Relaxed surfaces of Ag3PTe4 (Pmn21)

Miller indices refer to the conventional cell with roughly a = 8.8 Å, b = 7.7 Å, c = 7.3 Å. A slab's termination, or an adsorbate's site, needn't be the most stable one. Unless it was free, the lattice is the bulk crystal's, which may come from another functional.

A (110) slab (12 Ag, 4 P and 16 Te atoms), relaxed in RPBE with the first 12 atoms held:
32
Lattice="7.4583 0 0 0 11.9075 0 0 0 24.9701" pbc="T T F"
Te 6.846 5.227 10.399
Ag 4.034 5.137 10.685
Te 3.117 0.149 11.406
Ag 0.305 11.76 11.455
Te 6.717 9.15 11.74
Ag 3.821 9.267 11.874
Ag 0.092 4.375 13.096
Te 2.988 4.492 13.23
Ag 4.034 1.882 13.515
Te 6.846 1.586 13.565
Ag 0.305 8.504 14.285
Te 3.117 8.415 14.571
Te 3.168 11.516 7.214
Te 6.868 8.192 7.698
Ag 0.63 10.674 7.926
Ag 4.32 9.176 8.136
Te 3.356 3.32 8.584
Te 6.583 0.922 9.003
Ag 0.669 3.213 9.025
P 4.008 0.979 9.149
Te 2.773 7.538 9.836
P 0.235 7.589 9.995
P 3.964 6.053 14.975
Te 6.502 6.104 15.134
P 0.279 0.755 15.821
Ag 4.398 10.429 15.946
Te 2.854 0.813 15.967
Te 7.085 10.322 16.387
Ag 0.591 4.466 16.834
Ag 4.359 2.968 17.044
Te 3.139 5.45 17.272
Te 6.898 2.126 17.757

A (110) slab with N added as an adsorbate (12 Ag, 1 N, 4 P and 16 Te atoms, net moment 0.3 μB), relaxed in RPBE with the first 21 atoms held:
33
Lattice="7.4583 0 0 0 11.9075 0 0 0 24.9701" pbc="T T F"
Te 3.168 11.516 5.964
Te 6.868 8.192 6.448
Ag 0.63 10.674 6.676
Ag 4.32 9.176 6.886
Te 3.356 3.32 7.334
Te 6.583 0.922 7.753
Ag 0.669 3.213 7.775
P 4.008 0.979 7.899
Te 2.773 7.538 8.586
P 0.235 7.589 8.745
Te 6.846 5.227 9.149
Ag 4.034 5.137 9.435
Te 3.117 0.149 10.156
Ag 0.305 11.76 10.205
Te 6.717 9.15 10.49
Ag 3.821 9.267 10.624
Ag 0.092 4.375 11.846
Te 2.988 4.492 11.98
Te 6.846 1.586 12.315
Ag 4.034 1.882 12.265
Ag 0.305 8.504 13.035
Te 3.123 8.407 13.227
P 4.005 6.052 13.727
Te 6.743 6.068 14.127
P 0.159 0.681 14.573
Ag 4.182 10.62 14.609
Te 2.704 1.034 14.965
Te 6.904 10.25 15.039
N 3.451 5.448 15.161
Ag 4.469 3.439 15.416
Te 1.784 6.203 16.077
Ag 0.048 4.125 16.193
Te 6.32 1.738 16.506

A (110) slab with N added as an adsorbate (12 Ag, 1 N, 4 P and 16 Te atoms), relaxed in RPBE with the first 21 atoms held:
33
Lattice="7.4583 0 0 0 11.9075 0 0 0 24.9701" pbc="T T F"
Te 3.168 11.516 5.964
Te 6.868 8.192 6.448
Ag 0.63 10.674 6.676
Ag 4.32 9.176 6.886
Te 3.356 3.32 7.334
Te 6.583 0.922 7.753
Ag 0.669 3.213 7.775
P 4.008 0.979 7.899
Te 2.773 7.538 8.586
P 0.235 7.589 8.745
Te 6.846 5.227 9.149
Ag 4.034 5.137 9.435
Te 3.117 0.149 10.156
Ag 0.305 11.76 10.205
Te 6.717 9.15 10.49
Ag 3.821 9.267 10.624
Ag 0.092 4.375 11.846
Te 2.988 4.492 11.98
Te 6.846 1.586 12.315
Ag 4.034 1.882 12.265
Ag 0.305 8.504 13.035
Te 3.167 8.416 13.308
P 4.033 6.035 13.692
Te 6.581 6.082 13.902
N 2.132 0.97 14.071
P 0.563 0.789 14.428
Ag 4.756 10.288 14.635
Te 7.437 10.313 15.16
Ag 0.567 4.383 15.576
Te 3.39 0.563 15.658
Ag 4.86 2.981 15.822
Te 3.222 5.242 15.932
Te 7.3 1.966 16.636
